Relaxed structures: P63mc AlN(10-10) on P4/nmm LaCuOSe(101)

5 cells of AlN(10-10) on 2 of LaCuOSe(101), with [2-423] along [010]; the film is strained by +2.0% and −0.9% in the plane and −0.2% along its normal. The learned potential PET-MAD placed the film on the substrate, for up to three pairs of terminations. DFT then relaxed up to 6 Å on each side of the interface, with the rest of the substrate held and the rest of the film rigid, and the same atoms of each slab alone.

The interface (70 Al, 20 Cu, 20 La, 70 N, 20 O and 20 Se atoms), relaxed in r2SCAN+rVV10:
220
Lattice="-8.0851 0 0 -4.0426 -9.6371 0 0 0 50.4" pbc="T T F"
Se -8.081 -6.336 7.066
Se -4.038 -6.336 7.066
O -8.086 -2.786 7.683
O -4.044 -2.786 7.683
Cu -10.103 -7.108 8.011
Cu -6.061 -7.108 8.011
La -6.072 -3.87 8.108
La -2.029 -3.87 8.108
La -8.087 -0.859 8.98
La -4.045 -0.859 8.98
O -6.065 -1.916 9.447
O -2.022 -1.916 9.447
Cu -8.08 -6.7 9.551
Cu -4.037 -6.7 9.551
Se -10.101 -8.165 10.174
Se -6.058 -8.165 10.174
Se -8.085 -4.543 10.708
Se -4.042 -4.543 10.708
Cu -10.108 -5.928 11.3
Cu -6.065 -5.928 11.3
O -8.085 -1.136 11.3
O -4.043 -1.136 11.3
La -6.065 -2.233 11.848
La -2.022 -2.233 11.848
La -8.085 -8.784 12.63
La -4.043 -8.784 12.63
Cu -8.085 -5.087 13.148
Cu -4.043 -5.087 13.148
O -6.064 -0.269 13.148
O -2.021 -0.269 13.148
Se -10.106 -6.422 13.765
Se -6.064 -6.422 13.765
Se -8.085 -2.905 14.367
Se -4.043 -2.905 14.367
O -8.085 -9.058 14.983
O -4.043 -9.058 14.983
Cu -6.064 -4.239 14.983
Cu -2.021 -4.239 14.983
La -6.064 -0.542 15.502
La -2.021 -0.542 15.502
La -8.085 -7.088 16.3
La -4.043 -7.088 16.3
O -10.106 -8.21 16.818
O -6.064 -8.21 16.818
Cu -8.085 -3.392 16.818
Cu -4.043 -3.392 16.818
Se -6.064 -4.726 17.435
Se -2.021 -4.726 17.435
Se -8.085 -1.209 18.036
Se -4.043 -1.209 18.036
O -8.085 -7.362 18.653
O -4.043 -7.362 18.653
Cu -6.064 -2.544 18.653
Cu -2.021 -2.544 18.653
La -10.106 -8.484 19.171
La -6.064 -8.484 19.171
La -4.04 -5.425 19.987
La -8.059 -5.459 20.072
Cu -3.939 -1.805 20.447
Cu -8.116 -1.745 20.447
O -10.089 -6.512 20.542
O -6.067 -6.544 20.602
Se -6.024 -3.174 21.024
Se -1.938 -3.116 21.277
Se -8.146 -9.178 21.512
Se -4.055 -9.151 21.607
Cu -6.062 -0.882 21.788
Cu -2.053 -0.814 22.059
O -3.988 -5.7 22.385
O -8.105 -5.898 22.617
La -10.153 -7.033 22.822
La -5.987 -6.855 22.975
La -4.086 -3.705 23.552
O -5.899 -4.727 24.146
Se -6.704 -1.573 24.145
La -8.165 -4.17 24.161
Se -2.442 -0.065 24.377
O -10.329 -5.524 24.629
Cu -11.556 -9.127 24.829
Cu -4.681 -0.168 25.038
Al -10.07 -5.709 26.409
N -4.005 -8.299 26.476
N -6.503 -6.409 26.544
N -8.787 -4.349 26.524
N -3.244 -2.548 26.561
Al -6.772 -1.867 26.638
Al -1.245 -0.042 26.576
Al -7.641 -7.799 26.681
N -5.56 -0.483 26.756
Al -4.397 -3.866 26.877
N -9.3 -7.213 27.333
Al -4.871 -6.848 27.294
Al -10.498 -8.676 27.421
N -3.605 -5.412 27.385
Al -7.263 -4.941 27.383
N -6.069 -3.424 27.431
Al -1.59 -2.967 27.358
N -8.462 -1.491 27.384
N -6.829 -9.247 27.517
Al -3.977 -1.075 27.472
N -10.882 -9.193 29.215
N -5.194 -7.284 29.174
Al -8.873 -6.787 29.182
N -7.631 -5.354 29.209
Al -3.193 -4.909 29.209
N -1.976 -3.438 29.188
Al -8.071 -1.01 29.204
Al -6.427 -8.726 29.258
Al -5.656 -2.95 29.258
N -4.403 -1.531 29.26
N -8.052 -8.232 30.088
Al -3.622 -7.77 30.097
N -10.46 -6.326 30.096
Al -6.039 -5.865 30.082
N -4.803 -4.405 30.086
Al -8.472 -3.926 30.089
N -7.252 -2.455 30.098
Al -2.799 -2.012 30.107
N -1.572 -0.547 30.111
Al -5.236 -0.064 30.093
N -3.998 -8.247 31.887
Al -7.656 -7.777 31.887
N -6.424 -6.32 31.887
Al -10.081 -5.849 31.887
N -8.849 -4.392 31.887
Al -4.421 -3.922 31.887
N -3.19 -2.465 31.887
Al -6.847 -1.994 31.887
N -5.615 -0.537 31.887
Al -1.188 -0.067 31.887
N -6.827 -9.211 32.782
Al -10.486 -8.739 32.782
N -9.253 -7.284 32.782
Al -4.827 -6.812 32.782
N -3.593 -5.356 32.782
Al -7.252 -4.885 32.782
N -6.019 -3.429 32.782
Al -1.593 -2.957 32.782
N -8.444 -1.502 32.782
Al -4.018 -1.03 32.782
N -10.871 -9.211 34.568
Al -6.443 -8.74 34.569
N -5.211 -7.283 34.568
Al -8.868 -6.813 34.569
N -7.637 -5.356 34.568
Al -3.209 -4.886 34.569
N -1.977 -3.429 34.568
Al -5.634 -2.958 34.569
N -4.402 -1.501 34.568
Al -8.06 -1.031 34.569
N -8.04 -8.248 35.463
Al -3.614 -7.776 35.463
N -10.466 -6.32 35.463
Al -6.04 -5.848 35.463
N -4.806 -4.393 35.463
Al -8.465 -3.921 35.463
N -7.232 -2.465 35.463
Al -2.806 -1.993 35.463
N -1.572 -0.538 35.463
Al -5.231 -0.066 35.463
N -3.998 -8.247 37.249
Al -7.656 -7.777 37.25
N -6.424 -6.32 37.249
Al -10.081 -5.849 37.25
N -8.849 -4.392 37.249
Al -4.421 -3.922 37.25
N -3.19 -2.465 37.249
Al -6.847 -1.994 37.25
N -5.615 -0.537 37.249
Al -1.188 -0.067 37.25
N -6.827 -9.211 38.144
Al -10.486 -8.739 38.144
N -9.253 -7.284 38.144
Al -4.827 -6.812 38.144
N -3.593 -5.356 38.144
Al -7.252 -4.885 38.144
N -6.019 -3.429 38.144
Al -1.593 -2.957 38.144
N -8.444 -1.502 38.144
Al -4.018 -1.03 38.144
N -10.873 -9.218 39.935
Al -6.451 -8.75 39.937
N -5.214 -7.29 39.935
Al -8.877 -6.823 39.937
N -7.639 -5.363 39.935
Al -3.217 -4.895 39.937
N -1.98 -3.436 39.935
Al -5.643 -2.968 39.937
N -4.405 -1.508 39.935
Al -8.068 -1.041 39.937
N -8.04 -8.249 40.816
Al -3.604 -7.767 40.782
N -10.466 -6.321 40.816
Al -6.03 -5.839 40.782
N -4.806 -4.394 40.816
Al -8.455 -3.912 40.782
N -7.232 -2.466 40.816
Al -2.796 -1.984 40.782
N -1.572 -0.539 40.816
Al -5.221 -0.057 40.782
N -4.008 -8.276 42.629
N -6.434 -6.348 42.629
N -8.859 -4.421 42.629
N -3.2 -2.493 42.629
N -5.626 -0.566 42.629
Al -7.674 -7.801 42.686
Al -10.1 -5.874 42.686
Al -4.44 -3.946 42.686
Al -6.866 -2.019 42.686
Al -1.206 -0.091 42.686
Al -10.402 -8.644 43.25
Al -4.742 -6.717 43.25
Al -7.168 -4.79 43.25
Al -1.508 -2.862 43.25
Al -3.934 -0.935 43.25
N -6.843 -9.237 43.442
N -9.268 -7.31 43.442
N -3.609 -5.382 43.442
N -6.034 -3.455 43.442
N -8.46 -1.527 43.442

The strained slab of P63mc AlN(10-10) alone (70 Al and 70 N atoms), relaxed in r2SCAN+rVV10:
140
Lattice="-8.0851 0 0 -4.0426 -9.6371 0 0 0 30.24" pbc="T T F"
N -3.981 -8.313 6.685
N -6.406 -6.385 6.684
N -8.832 -4.458 6.684
N -3.172 -2.53 6.685
N -5.598 -0.603 6.685
Al -7.539 -7.72 6.879
Al -9.964 -5.793 6.879
Al -4.304 -3.866 6.879
Al -6.73 -1.938 6.879
Al -1.07 -0.011 6.879
Al -10.474 -8.805 7.439
Al -4.814 -6.878 7.439
Al -7.24 -4.95 7.439
Al -1.58 -3.023 7.439
Al -4.005 -1.095 7.439
N -6.806 -9.28 7.507
N -9.232 -7.352 7.507
N -3.572 -5.425 7.507
N -5.997 -3.497 7.507
N -8.423 -1.57 7.507
N -10.836 -9.253 9.313
Al -6.4 -8.772 9.344
N -5.176 -7.326 9.313
Al -8.826 -6.845 9.344
N -7.602 -5.398 9.313
Al -3.166 -4.917 9.344
N -1.942 -3.471 9.313
Al -5.592 -2.99 9.344
N -4.368 -1.543 9.313
Al -8.017 -1.062 9.344
N -8.007 -8.293 10.199
Al -3.587 -7.826 10.189
N -10.432 -6.366 10.199
Al -6.013 -5.899 10.189
N -4.773 -4.439 10.199
Al -8.439 -3.971 10.189
N -7.198 -2.511 10.199
Al -2.779 -2.044 10.189
N -1.539 -0.584 10.199
Al -5.204 -0.117 10.189
N -3.963 -8.287 11.991
Al -7.621 -7.817 11.991
N -6.389 -6.36 11.991
Al -10.046 -5.89 11.991
N -8.814 -4.433 11.991
Al -4.387 -3.962 11.991
N -3.155 -2.505 11.991
Al -6.812 -2.035 11.991
N -5.58 -0.578 11.991
Al -1.153 -0.107 11.991
N -6.792 -9.252 12.885
Al -10.451 -8.78 12.885
N -9.218 -7.324 12.885
Al -4.792 -6.852 12.885
N -3.558 -5.397 12.885
Al -7.218 -4.925 12.885
N -5.984 -3.469 12.885
Al -1.558 -2.997 12.885
N -8.409 -1.542 12.885
Al -3.983 -1.07 12.885
N -10.836 -9.251 14.672
Al -6.408 -8.781 14.672
N -5.176 -7.324 14.672
Al -8.834 -6.853 14.672
N -7.602 -5.396 14.672
Al -3.174 -4.926 14.672
N -1.942 -3.469 14.672
Al -5.599 -2.999 14.672
N -4.368 -1.542 14.672
Al -8.025 -1.071 14.672
N -8.005 -8.288 15.566
Al -3.579 -7.816 15.566
N -10.431 -6.361 15.566
Al -6.005 -5.889 15.566
N -4.771 -4.433 15.566
Al -8.43 -3.961 15.566
N -7.197 -2.506 15.566
Al -2.771 -2.034 15.566
N -1.537 -0.578 15.566
Al -5.196 -0.106 15.566
N -3.963 -8.287 17.353
Al -7.621 -7.817 17.353
N -6.389 -6.36 17.353
Al -10.046 -5.89 17.353
N -8.814 -4.433 17.353
Al -4.387 -3.962 17.353
N -3.155 -2.505 17.353
Al -6.812 -2.035 17.353
N -5.58 -0.578 17.353
Al -1.153 -0.107 17.353
N -6.792 -9.252 18.247
Al -10.451 -8.78 18.247
N -9.218 -7.324 18.247
Al -4.792 -6.852 18.247
N -3.558 -5.397 18.247
Al -7.218 -4.925 18.247
N -5.984 -3.469 18.247
Al -1.558 -2.997 18.247
N -8.409 -1.542 18.247
Al -3.983 -1.07 18.247
N -10.838 -9.258 20.039
Al -6.416 -8.791 20.041
N -5.179 -7.331 20.039
Al -8.842 -6.863 20.041
N -7.604 -5.403 20.039
Al -3.182 -4.936 20.041
N -1.945 -3.476 20.039
Al -5.608 -3.009 20.041
N -4.37 -1.549 20.039
Al -8.033 -1.081 20.041
N -8.005 -8.289 20.92
Al -3.569 -7.807 20.885
N -10.431 -6.362 20.92
Al -5.995 -5.88 20.885
N -4.771 -4.434 20.92
Al -8.42 -3.952 20.885
N -7.197 -2.507 20.92
Al -2.761 -2.025 20.885
N -1.537 -0.58 20.92
Al -5.186 -0.097 20.885
N -3.974 -8.316 22.733
N -6.399 -6.389 22.733
N -8.825 -4.461 22.733
N -3.165 -2.534 22.733
N -5.591 -0.606 22.733
Al -7.639 -7.841 22.79
Al -10.065 -5.914 22.79
Al -4.405 -3.987 22.79
Al -6.831 -2.059 22.79
Al -1.171 -0.132 22.79
Al -10.367 -8.685 23.354
Al -4.707 -6.757 23.354
Al -7.133 -4.83 23.354
Al -1.473 -2.903 23.354
Al -3.899 -0.975 23.354
N -6.808 -9.277 23.545
N -9.233 -7.35 23.545
N -3.574 -5.423 23.545
N -5.999 -3.495 23.545
N -8.425 -1.568 23.545

The interface (70 Al, 20 Cu, 20 La, 70 N, 20 O and 20 Se atoms), relaxed in r2SCAN+rVV10:
220
Lattice="-8.0851 0 0 -4.0426 -9.6371 0 0 0 50.4" pbc="T T F"
La -8.082 -0.748 7.076
La -4.039 -0.748 7.076
O -6.06 -1.72 7.329
O -2.018 -1.72 7.329
Se -10.1 -8.009 7.816
Se -6.058 -8.009 7.816
Cu -8.078 -6.769 8.008
Cu -4.036 -6.769 8.008
Se -8.082 -4.464 8.568
Se -4.04 -4.464 8.568
O -8.082 -1.09 9.248
O -4.039 -1.09 9.248
Cu -10.103 -5.733 9.311
Cu -6.06 -5.733 9.311
La -6.063 -2.275 9.706
La -2.021 -2.275 9.706
La -8.085 -8.767 10.608
La -4.043 -8.767 10.608
Cu -8.077 -5.051 10.991
Cu -4.034 -5.051 10.991
O -6.062 -0.27 11.061
O -2.02 -0.27 11.061
Se -10.101 -6.413 11.689
Se -6.058 -6.413 11.689
Se -8.085 -2.905 12.286
Se -4.043 -2.905 12.286
O -8.085 -9.058 12.902
O -4.043 -9.058 12.902
Cu -6.064 -4.239 12.902
Cu -2.021 -4.239 12.902
La -6.064 -0.542 13.421
La -2.021 -0.542 13.421
La -8.085 -7.088 14.219
La -4.043 -7.088 14.219
O -10.106 -8.21 14.737
O -6.064 -8.21 14.737
Cu -8.085 -3.392 14.737
Cu -4.043 -3.392 14.737
Se -6.064 -4.726 15.354
Se -2.021 -4.726 15.354
Se -8.085 -1.209 15.955
Se -4.043 -1.209 15.955
O -8.085 -7.362 16.572
O -4.043 -7.362 16.572
Cu -6.064 -2.544 16.572
Cu -2.021 -2.544 16.572
La -10.106 -8.484 17.09
La -6.064 -8.484 17.09
La -8.085 -5.393 17.889
La -4.043 -5.393 17.889
O -10.106 -6.514 18.407
O -6.064 -6.514 18.407
Cu -8.085 -1.696 18.407
Cu -4.043 -1.696 18.407
Se -6.064 -3.03 19.024
Se -2.021 -3.03 19.024
Se -8.09 -9.194 19.601
Se -4.04 -9.194 19.722
O -8.07 -5.652 20.202
O -4.048 -5.703 20.294
Cu -6.021 -0.876 20.354
Cu -2.047 -0.798 20.469
La -10.079 -6.845 20.705
La -6.082 -6.743 20.806
La -8.163 -3.668 21.446
La -3.952 -3.636 21.522
O -10.032 -4.887 22.009
O -6.152 -4.712 22.093
Cu -4.039 -0.145 22.085
Cu -0.142 -0.133 22.206
Se -6.175 -1.508 22.758
Se -2.11 -1.393 22.854
Se -8.138 -7.511 23.13
Cu -10.075 -8.884 23.431
O -3.834 -3.982 23.791
Se -4.167 -8 24.027
La -10.332 -5.559 24.295
La -5.951 -4.139 24.381
Cu -7.512 -9.358 24.568
O -8.293 -4.675 24.798
Al -11.316 -8.355 26.417
N -7.654 -8.959 26.492
N -10.126 -6.957 26.52
N -4.472 -5.099 26.532
Al -8.074 -4.501 26.53
N -6.79 -3.156 26.589
N -1.188 -1.239 26.556
Al -4.804 -0.688 26.618
Al -2.344 -2.558 26.689
Al -5.594 -6.497 26.756
Al -6.039 -9.446 27.319
Al -8.524 -7.478 27.268
Al -7.667 -1.705 27.288
N -6.462 -0.213 27.277
N -4.817 -7.996 27.404
N -7.272 -6.034 27.351
Al -2.873 -5.584 27.415
N -9.729 -4.119 27.366
Al -5.251 -3.649 27.435
N -4.027 -2.192 27.366
Al -10.11 -9.39 29.127
N -8.865 -7.952 29.126
Al -4.435 -7.502 29.201
N -3.225 -6.036 29.207
Al -6.88 -5.553 29.179
N -5.631 -4.114 29.216
Al -9.281 -3.611 29.171
N -8.049 -2.166 29.159
Al -3.624 -1.679 29.191
N -2.404 -0.236 29.165
Al -7.285 -8.449 30.039
Al -9.696 -6.534 30.045
N -5.238 -1.195 30.034
Al -0.807 -0.746 30.041
N -11.69 -8.932 30.057
N -6.045 -6.994 30.055
N -8.475 -5.064 30.051
Al -4.037 -4.595 30.076
N -2.804 -3.132 30.053
Al -6.473 -2.659 30.052
N -7.658 -8.916 31.844
Al -11.315 -8.446 31.844
N -10.083 -6.989 31.844
Al -5.655 -6.519 31.844
N -4.423 -5.062 31.844
Al -8.081 -4.591 31.844
N -6.849 -3.134 31.844
Al -2.421 -2.664 31.844
N -1.189 -1.207 31.844
Al -4.847 -0.736 31.844
Al -6.061 -9.409 32.739
N -4.827 -7.953 32.739
Al -8.486 -7.481 32.739
N -7.253 -6.026 32.739
Al -2.827 -5.554 32.739
N -9.678 -4.098 32.739
Al -5.252 -3.627 32.739
N -4.018 -2.171 32.739
Al -7.678 -1.699 32.739
N -6.444 -0.243 32.739
Al -10.102 -9.41 34.525
N -8.87 -7.953 34.525
Al -4.442 -7.482 34.525
N -3.211 -6.025 34.525
Al -6.868 -5.555 34.525
N -5.636 -4.098 34.525
Al -9.294 -3.627 34.525
N -8.062 -2.171 34.525
Al -3.634 -1.7 34.525
N -2.402 -0.243 34.525
N -11.699 -8.917 35.42
Al -7.273 -8.445 35.42
N -6.04 -6.989 35.42
Al -9.699 -6.518 35.42
N -8.465 -5.062 35.42
Al -4.039 -4.59 35.42
N -2.806 -3.135 35.42
Al -6.465 -2.663 35.42
N -5.231 -1.207 35.42
Al -0.805 -0.735 35.42
N -7.658 -8.916 37.206
Al -11.315 -8.446 37.207
N -10.083 -6.989 37.206
Al -5.655 -6.519 37.207
N -4.423 -5.062 37.206
Al -8.081 -4.591 37.207
N -6.849 -3.134 37.206
Al -2.421 -2.664 37.207
N -1.189 -1.207 37.206
Al -4.847 -0.736 37.207
Al -6.061 -9.409 38.101
N -4.827 -7.953 38.101
Al -8.486 -7.481 38.101
N -7.253 -6.026 38.101
Al -2.827 -5.554 38.101
N -9.678 -4.098 38.101
Al -5.252 -3.627 38.101
N -4.018 -2.171 38.101
Al -7.678 -1.699 38.101
N -6.444 -0.243 38.101
Al -10.11 -9.42 39.894
N -8.873 -7.96 39.892
Al -4.451 -7.492 39.894
N -3.213 -6.032 39.892
Al -6.876 -5.565 39.894
N -5.639 -4.105 39.892
Al -9.302 -3.637 39.894
N -8.064 -2.178 39.892
Al -3.642 -1.71 39.894
N -2.405 -0.25 39.892
Al -7.263 -8.436 40.739
Al -9.689 -6.508 40.739
Al -4.029 -4.581 40.739
Al -6.455 -2.654 40.739
Al -0.795 -0.726 40.739
N -11.699 -8.918 40.773
N -6.04 -6.991 40.773
N -8.465 -5.063 40.773
N -2.806 -3.136 40.773
N -5.231 -1.208 40.773
N -7.668 -8.945 42.586
Al -11.334 -8.47 42.643
N -10.093 -7.018 42.586
Al -5.674 -6.543 42.643
N -4.434 -5.09 42.586
Al -8.1 -4.616 42.643
N -6.859 -3.163 42.586
Al -2.44 -2.688 42.643
N -1.2 -1.235 42.586
Al -4.865 -0.761 42.643
Al -5.976 -9.314 43.207
Al -8.401 -7.386 43.207
Al -2.742 -5.459 43.207
Al -5.167 -3.531 43.207
Al -7.593 -1.604 43.207
N -4.842 -7.979 43.399
N -7.268 -6.051 43.399
N -9.694 -4.124 43.399
N -4.034 -2.197 43.399
N -6.459 -0.269 43.399
